Relaxed structures from a DFT study of Cu on Ga's site at the Ga core of the 30° Shockley partial in GaAs (F-43m)

They can include metastable forms and reference structures, such as a clean host or a free molecule. Learned potentials proposed many of the starting structures, and made any amorphous part.

The defect in the dipole's cell (As288CuGa287, charge +3, net moment 1 μB), relaxed in r2SCAN:
576
Lattice="21.4436 -19.6645 0.9696 20.3312 19.6645 -0.8532 0 0 16.0337" pbc="T T T"
As 12.493 9.397 -0.353
Ga 28.723 10.217 -0.289
As 17.194 6.132 -0.179
Ga 26.448 6.952 -0.183
As 19.484 9.397 -0.17
As 26.422 9.397 -0.206
Ga 14.824 10.211 -0.241
Ga 21.799 10.21 -0.16
As 14.848 12.679 -0.23
Ga 17.18 13.489 -0.155
Ga 24.11 13.479 -0.162
Ga 17.261 3.68 -0.106
Ga 24.209 3.674 -0.063
As 24.15 6.125 -0.136
Ga 19.512 6.943 -0.144
As 21.8 12.664 -0.139
As 17.237 15.95 -0.084
As 24.133 15.932 -0.096
Ga 19.573 16.779 -0.051
As 21.912 2.852 -0.048
As 12.972 -0.459 0.144
As 19.741 -0.414 0.084
As 26.712 -0.418 0.118
Ga 15.219 0.41 0.063
Ga 22.044 0.401 0.079
Ga 19.874 -2.865 0.191
Ga 28.998 0.443 0.191
Ga 12.99 -2.919 0.285
Ga 26.861 -2.872 0.291
As 29.293 -6.953 0.422
Ga 10.73 -6.304 0.461
Ga 31.616 -6.093 0.522
As 10.758 -3.896 0.469
As 31.649 -3.602 0.46
As 8.394 -7.013 0.587
Ga 6.098 -2.904 0.706
Ga 34.02 -2.814 0.779
As 6.135 -0.431 0.843
Ga 3.897 0.441 0.942
As 34.192 -0.359 1.025
As 41.193 -0.42 1.064
Ga 38.901 0.419 1.111
As 4.221 2.881 1.186
Ga 6.584 3.679 1.258
Ga 34.484 3.793 1.45
As 6.638 6.136 1.368
As 34.543 6.225 1.51
Cu 32.211 0.628 1.622
Ga 8.983 6.914 1.562
Ga 11.326 10.232 1.627
As 11.429 2.803 1.683
As 32.237 2.944 1.671
As 13.689 6.123 1.727
Ga 29.902 7.011 1.7
As 29.892 9.445 1.703
As 9.579 -0.624 1.757
Ga 13.744 3.667 1.804
As 27.616 6.151 1.815
Ga 16.015 6.941 1.808
As 15.998 9.4 1.776
As 22.957 9.392 1.842
Ga 18.322 10.212 1.83
Ga 25.264 10.208 1.807
As 25.259 12.656 1.826
As 18.435 2.856 1.924
As 25.374 2.854 1.948
Ga 20.743 3.673 1.942
Ga 27.653 3.703 1.882
As 20.678 6.125 1.871
Ga 22.986 6.941 1.866
As 18.335 12.67 1.85
Ga 20.656 13.487 1.874
As 20.704 15.944 1.945
Ga 23.023 16.773 1.936
Ga 21.053 -15.954 2.147
As 16.288 -0.415 2.123
As 23.223 -0.422 2.096
Ga 11.765 0.39 2.076
Ga 18.587 0.408 2.088
Ga 25.515 0.403 2.089
As 18.736 -16.784 2.169
As 21.113 -13.499 2.235
As 21.049 -3.684 2.206
Ga 16.416 -2.867 2.222
Ga 23.36 -2.874 2.219
As 30.222 -0.354 2.188
Ga 23.435 -12.686 2.253
Ga 16.52 -12.647 2.289
As 16.511 -10.203 2.323
As 23.454 -10.228 2.289
Ga 18.824 -9.396 2.284
Ga 25.779 -9.422 2.339
As 25.77 -6.962 2.321
As 18.795 -6.946 2.274
Ga 14.161 -6.153 2.347
Ga 21.108 -6.137 2.265
As 14.121 -3.702 2.305
As 28.063 -3.686 2.321
Ga 28.095 -6.15 2.398
Ga 9.554 -3.012 2.399
Ga 30.371 -2.803 2.38
As 30.448 -10.272 2.494
Ga 11.877 -9.428 2.459
As 11.864 -6.99 2.488
As 32.788 -6.951 2.551
Ga 7.232 -6.204 2.605
Ga 35.123 -6.155 2.73
As 7.248 -3.76 2.656
Ga 7.486 0.409 2.735
As 35.175 -3.683 2.788
Ga 37.526 -2.88 2.892
As 2.825 -0.427 2.949
Ga 0.545 0.423 2.994
Ga 35.416 0.457 3.025
As 37.699 -0.415 3.083
As 7.796 2.82 3.253
As 35.622 2.902 3.396
Ga 33.383 7.002 3.536
Ga 10.171 3.575 3.61
Ga 31.063 3.796 3.625
As 10.164 6.061 3.598
As 31.068 6.226 3.683
Ga 12.492 6.916 3.705
As 12.493 9.393 3.655
Ga 28.73 10.234 3.721
As 17.189 6.125 3.83
Ga 26.451 6.96 3.82
As 19.485 9.396 3.839
As 26.428 9.407 3.803
Ga 14.822 10.211 3.765
Ga 21.802 10.212 3.848
As 14.843 12.68 3.774
Ga 24.125 13.489 3.847
As 14.93 2.85 3.853
As 28.819 2.887 3.886
Ga 17.253 3.67 3.906
Ga 24.211 3.678 3.94
As 24.154 6.129 3.872
Ga 19.508 6.94 3.866
As 21.811 12.669 3.869
Ga 17.175 13.486 3.852
As 17.229 15.947 3.921
As 24.175 15.947 3.912
As 21.917 2.854 3.96
Ga 19.561 16.775 3.958
As 22.188 -16.783 4.144
As 19.775 -0.417 4.09
As 26.658 -0.427 4.132
Ga 15.063 0.407 4.095
Ga 22.067 0.404 4.087
Ga 28.922 0.433 4.059
Ga 24.52 -15.955 4.166
Ga 17.6 -15.943 4.187
Ga 19.964 -12.673 4.248
As 17.583 -3.688 4.224
As 24.537 -3.694 4.247
Ga 19.885 -2.869 4.201
As 12.738 -0.438 4.198
As 17.65 -13.49 4.275
As 24.587 -13.502 4.26
Ga 26.919 -12.696 4.331
As 19.973 -10.219 4.285
Ga 15.355 -9.405 4.34
Ga 22.291 -9.409 4.289
As 15.331 -6.959 4.335
As 22.271 -6.954 4.278
Ga 24.591 -6.15 4.31
Ga 17.637 -6.139 4.28
Ga 12.944 -2.885 4.297
Ga 26.854 -2.881 4.286
As 13.051 -10.232 4.426
As 26.949 -10.234 4.357
As 29.29 -6.955 4.427
As 31.632 -3.621 4.432
Ga 29.282 -9.431 4.471
Ga 10.671 -6.136 4.479
Ga 31.617 -6.11 4.522
As 10.638 -3.66 4.492
As 8.383 -6.987 4.598
Ga 6.166 -2.908 4.709
Ga 33.992 -2.885 4.789
As 6.406 -0.443 4.805
Ga 4.079 0.413 4.92
As 34.271 -0.41 5.056
As 41.138 -0.424 5.076
Ga 38.859 0.429 5.108
As 4.248 2.868 5.186
Ga 6.599 3.668 5.253
Ga 34.543 3.784 5.433
As 6.647 6.13 5.364
Ga 32.193 0.664 5.53
As 34.54 6.214 5.519
Ga 8.987 6.913 5.563
Ga 11.326 10.23 5.634
As 11.389 2.779 5.715
As 32.222 3.047 5.654
As 13.678 6.107 5.74
Ga 29.9 7.004 5.699
As 29.894 9.439 5.707
Ga 13.725 3.643 5.822
As 27.614 6.153 5.822
Ga 16.007 6.933 5.816
As 15.993 9.395 5.782
Ga 18.319 10.209 5.837
Ga 25.262 10.203 5.816
As 25.254 12.65 5.841
As 18.44 2.856 5.931
Ga 20.746 3.673 5.949
Ga 27.648 3.707 5.871
As 20.679 6.125 5.879
Ga 22.986 6.94 5.873
As 22.956 9.39 5.851
As 18.335 12.669 5.856
Ga 20.656 13.487 5.878
As 20.708 15.945 5.945
Ga 23.027 16.781 5.931
As 25.372 2.857 5.957
As 16.309 -0.421 6.072
As 23.216 -0.422 6.121
As 30.138 -0.411 6.125
Ga 18.6 0.408 6.064
Ga 25.504 0.408 6.111
As 18.725 -16.78 6.174
Ga 21.046 -15.949 6.156
As 21.108 -13.496 6.244
As 21.048 -3.685 6.221
Ga 16.416 -2.872 6.216
Ga 23.359 -2.874 6.231
Ga 16.519 -12.651 6.295
Ga 23.43 -12.678 6.262
As 16.51 -10.207 6.336
As 23.453 -10.223 6.297
Ga 18.822 -9.397 6.295
Ga 25.779 -9.418 6.35
As 25.773 -6.958 6.33
As 18.794 -6.947 6.288
Ga 14.165 -6.158 6.34
Ga 21.107 -6.138 6.277
As 14.123 -3.708 6.283
As 28.067 -3.683 6.327
Ga 11.631 0.379 6.272
Ga 11.877 -9.434 6.429
As 11.866 -6.997 6.428
Ga 28.099 -6.151 6.406
Ga 30.399 -2.873 6.383
As 30.449 -10.274 6.499
As 32.787 -6.955 6.558
Ga 7.226 -6.215 6.629
Ga 9.524 -3.011 6.617
Ga 35.126 -6.168 6.741
As 7.225 -3.776 6.704
As 35.174 -3.697 6.802
Ga 37.528 -2.892 6.901
As 2.848 -0.417 6.893
Ga 7.351 0.429 6.933
Ga 0.555 0.424 6.956
As 37.704 -0.424 7.1
Ga 35.446 0.475 7.108
As 9.518 -0.619 7.247
As 7.76 2.847 7.28
As 35.622 2.912 7.416
Ga 33.385 7.024 7.544
Ga 10.15 3.594 7.631
As 10.155 6.073 7.609
Ga 31.04 3.801 7.69
As 31.074 6.227 7.689
Ga 12.489 6.92 7.714
As 12.493 9.395 7.663
Ga 28.724 10.214 7.731
As 17.194 6.132 7.837
Ga 26.446 6.951 7.832
As 19.484 9.396 7.847
As 26.423 9.396 7.812
Ga 14.824 10.208 7.774
As 14.848 12.676 7.785
As 14.951 2.848 7.86
As 28.805 2.898 7.893
Ga 17.261 3.68 7.911
As 24.149 6.126 7.883
Ga 19.511 6.943 7.873
Ga 21.799 10.209 7.856
As 21.8 12.663 7.878
Ga 17.18 13.486 7.861
Ga 24.11 13.478 7.855
As 17.238 15.949 7.93
As 24.134 15.931 7.921
As 21.913 2.852 7.97
Ga 24.208 3.677 7.952
Ga 19.575 16.779 7.965
As 22.191 -16.784 8.144
As 19.739 -0.414 8.106
As 26.701 -0.425 8.13
Ga 15.218 0.411 8.081
Ga 22.041 0.402 8.103
Ga 28.964 0.466 8.103
Ga 24.525 -15.958 8.165
Ga 17.61 -15.939 8.199
As 17.569 -3.681 8.234
Ga 19.874 -2.865 8.21
As 12.972 -0.46 8.162
As 17.649 -13.489 8.285
As 24.588 -13.504 8.26
Ga 19.965 -12.672 8.257
Ga 26.924 -12.706 8.333
As 19.975 -10.219 8.294
Ga 15.347 -9.398 8.348
Ga 22.293 -9.407 8.299
As 15.318 -6.951 8.346
As 22.277 -6.953 8.287
Ga 17.627 -6.133 8.29
Ga 24.597 -6.146 8.319
As 24.547 -3.689 8.255
Ga 12.989 -2.92 8.303
Ga 26.867 -2.882 8.3
As 13.033 -10.202 8.434
As 26.95 -10.241 8.363
As 29.29 -6.959 8.436
Ga 29.283 -9.436 8.479
Ga 10.73 -6.305 8.48
Ga 31.619 -6.124 8.533
As 10.758 -3.897 8.486
As 31.636 -3.631 8.455
As 8.394 -7.016 8.606
Ga 6.098 -2.903 8.722
Ga 33.997 -2.9 8.806
As 6.136 -0.431 8.858
Ga 3.9 0.441 8.956
As 34.259 -0.42 9.088
As 41.18 -0.418 9.078
Ga 38.887 0.426 9.122
As 4.222 2.881 9.202
Ga 6.585 3.679 9.275
As 6.638 6.135 9.384
Ga 34.545 3.797 9.456
As 34.541 6.222 9.525
Ga 32.208 0.667 9.634
Ga 8.983 6.913 9.578
Ga 11.326 10.226 9.644
As 11.429 2.803 9.7
As 32.228 3.048 9.692
As 13.689 6.124 9.745
Ga 29.905 6.998 9.717
As 29.896 9.433 9.72
As 9.579 -0.624 9.773
Ga 13.744 3.667 9.822
As 27.617 6.152 9.833
Ga 16.014 6.941 9.824
As 15.997 9.399 9.792
Ga 18.321 10.211 9.846
Ga 25.263 10.207 9.825
As 25.259 12.655 9.843
As 18.436 2.857 9.942
Ga 27.647 3.708 9.902
As 20.677 6.126 9.888
Ga 22.985 6.942 9.884
As 22.956 9.393 9.859
As 18.336 12.669 9.866
Ga 20.656 13.486 9.89
As 25.375 2.855 9.966
Ga 20.743 3.674 9.96
As 20.706 15.943 9.959
Ga 23.024 16.774 9.951
As 16.287 -0.416 10.141
As 23.235 -0.421 10.116
Ga 11.764 0.39 10.093
Ga 18.585 0.409 10.107
Ga 25.529 0.408 10.114
As 18.731 -16.781 10.185
Ga 21.053 -15.952 10.163
As 21.052 -3.683 10.223
Ga 16.415 -2.867 10.239
Ga 23.364 -2.873 10.239
As 30.146 -0.412 10.162
As 21.11 -13.498 10.252
Ga 23.434 -12.684 10.269
Ga 16.522 -12.648 10.305
As 16.511 -10.205 10.339
As 23.455 -10.227 10.306
Ga 18.823 -9.396 10.301
As 25.774 -6.959 10.338
As 18.796 -6.946 10.291
Ga 21.109 -6.135 10.282
As 14.121 -3.703 10.322
As 28.068 -3.685 10.342
Ga 25.78 -9.42 10.356
Ga 14.16 -6.154 10.364
Ga 28.101 -6.154 10.417
Ga 9.554 -3.012 10.416
Ga 30.4 -2.882 10.406
As 30.448 -10.274 10.511
Ga 11.878 -9.433 10.476
As 11.864 -6.995 10.505
As 32.789 -6.958 10.571
Ga 7.232 -6.203 10.622
As 7.248 -3.76 10.673
Ga 35.128 -6.172 10.751
As 35.177 -3.7 10.817
Ga 7.486 0.409 10.751
Ga 37.53 -2.892 10.909
As 2.828 -0.427 10.961
Ga 0.55 0.425 11.002
As 37.706 -0.422 11.104
Ga 35.448 0.483 11.143
As 7.796 2.82 11.269
As 35.622 2.921 11.435
Ga 10.171 3.576 11.626
As 10.164 6.061 11.616
Ga 33.392 6.997 11.564
Ga 31.042 3.794 11.739
As 31.075 6.218 11.706
Ga 12.492 6.917 11.723
As 12.493 9.394 11.675
Ga 28.731 10.231 11.736
As 17.188 6.126 11.847
Ga 26.451 6.958 11.843
As 26.429 9.405 11.82
Ga 14.823 10.206 11.784
As 14.846 12.673 11.796
As 14.93 2.851 11.87
As 28.806 2.892 11.915
Ga 17.253 3.671 11.923
As 24.154 6.129 11.889
Ga 19.507 6.941 11.883
As 19.485 9.397 11.856
Ga 21.801 10.213 11.865
As 21.811 12.67 11.886
Ga 17.177 13.482 11.869
Ga 24.125 13.489 11.863
As 17.233 15.943 11.938
As 24.175 15.947 11.928
As 21.919 2.854 11.977
Ga 24.213 3.679 11.963
Ga 19.564 16.773 11.973
As 19.779 -0.416 12.105
As 26.699 -0.426 12.146
Ga 15.062 0.407 12.112
Ga 22.072 0.405 12.105
As 22.188 -16.782 12.159
Ga 24.52 -15.954 12.181
Ga 17.613 -15.936 12.21
As 17.584 -3.688 12.24
Ga 19.886 -2.868 12.217
As 12.736 -0.438 12.215
Ga 28.965 0.461 12.15
As 17.649 -13.485 12.295
As 24.587 -13.501 12.276
Ga 19.966 -12.67 12.265
Ga 26.92 -12.695 12.347
As 19.974 -10.217 12.302
Ga 22.292 -9.406 12.306
As 22.275 -6.951 12.295
Ga 17.637 -6.138 12.297
Ga 24.595 -6.146 12.328
As 24.546 -3.688 12.264
Ga 12.943 -2.885 12.314
Ga 26.867 -2.882 12.317
As 13.052 -10.237 12.443
As 26.95 -10.233 12.374
Ga 15.356 -9.406 12.357
As 15.332 -6.961 12.352
As 29.292 -6.954 12.448
Ga 29.283 -9.431 12.488
Ga 10.671 -6.137 12.495
Ga 31.621 -6.118 12.545
As 10.638 -3.661 12.508
As 31.641 -3.625 12.473
As 8.383 -6.99 12.614
Ga 6.166 -2.907 12.726
Ga 34.006 -2.888 12.821
As 6.405 -0.443 12.821
Ga 4.079 0.414 12.934
As 34.277 -0.416 13.123
As 41.154 -0.425 13.085
Ga 38.883 0.432 13.128
As 4.248 2.869 13.202
Ga 6.599 3.669 13.269
As 6.647 6.13 13.381
Ga 34.548 3.787 13.494
As 34.543 6.217 13.551
Ga 8.987 6.915 13.58
As 11.388 2.78 13.732
As 32.231 3.052 13.733
Ga 29.901 7.004 13.727
As 29.894 9.439 13.722
Ga 11.325 10.235 13.654
Ga 32.235 0.665 13.75
Ga 13.725 3.643 13.839
As 13.678 6.107 13.757
As 27.616 6.149 13.842
Ga 16.007 6.933 13.834
As 15.994 9.394 13.801
Ga 25.262 10.204 13.833
As 18.44 2.857 13.946
Ga 27.652 3.703 13.929
As 20.679 6.125 13.895
Ga 22.986 6.94 13.891
As 22.956 9.391 13.867
Ga 18.319 10.209 13.855
As 18.335 12.669 13.874
As 25.253 12.651 13.857
Ga 20.656 13.488 13.895
Ga 23.027 16.78 13.947
As 25.375 2.854 13.976
Ga 20.746 3.674 13.965
As 20.707 15.945 13.962
As 16.309 -0.421 14.087
As 23.231 -0.42 14.131
Ga 18.6 0.408 14.078
Ga 25.526 0.406 14.136
As 18.728 -16.777 14.197
Ga 21.048 -15.947 14.173
As 21.051 -3.683 14.236
Ga 16.416 -2.872 14.231
Ga 23.361 -2.872 14.248
As 30.146 -0.405 14.196
As 21.11 -13.495 14.261
Ga 23.431 -12.677 14.279
Ga 16.521 -12.648 14.32
As 23.454 -10.221 14.314
Ga 18.823 -9.395 14.313
As 25.775 -6.956 14.348
As 18.796 -6.945 14.304
Ga 21.109 -6.136 14.293
As 14.123 -3.707 14.299
Ga 11.63 0.38 14.289
As 16.511 -10.205 14.354
Ga 11.877 -9.434 14.446
Ga 25.78 -9.417 14.367
As 11.866 -6.997 14.444
Ga 14.165 -6.157 14.356
Ga 28.101 -6.147 14.427
As 28.072 -3.68 14.355
Ga 30.407 -2.871 14.43
As 30.45 -10.272 14.517
As 32.786 -6.948 14.585
Ga 7.226 -6.215 14.644
Ga 9.523 -3.01 14.633
As 7.224 -3.776 14.72
Ga 35.126 -6.167 14.76
As 35.18 -3.701 14.829
Ga 37.533 -2.891 14.917
As 2.851 -0.417 14.909
Ga 7.349 0.429 14.95
Ga 0.56 0.424 14.973
As 37.749 -0.428 15.108
Ga 35.492 0.444 15.191
As 9.517 -0.618 15.264
As 7.76 2.847 15.297
As 35.63 2.903 15.462
Ga 10.15 3.594 15.648
As 10.155 6.073 15.626
Ga 33.378 7.028 15.574
As 31.068 6.233 15.713
Ga 12.488 6.921 15.731
Ga 31.063 3.804 15.798
As 14.951 2.848 15.877
As 28.82 2.883 15.923
As 22.193 -16.783 16.161
Ga 24.526 -15.958 16.181
Ga 17.602 -15.939 16.224
As 17.569 -3.681 16.25
As 17.654 -13.487 16.306
As 24.59 -13.503 16.276
Ga 19.967 -12.672 16.276
Ga 26.925 -12.705 16.35
As 19.977 -10.218 16.311
Ga 22.294 -9.407 16.316
As 22.276 -6.952 16.304
Ga 17.628 -6.133 16.306
Ga 24.596 -6.145 16.336
As 24.545 -3.688 16.27
As 26.952 -10.239 16.381
Ga 15.347 -9.396 16.367
As 15.319 -6.949 16.363
As 13.033 -10.196 16.452
Ga 29.284 -9.431 16.496
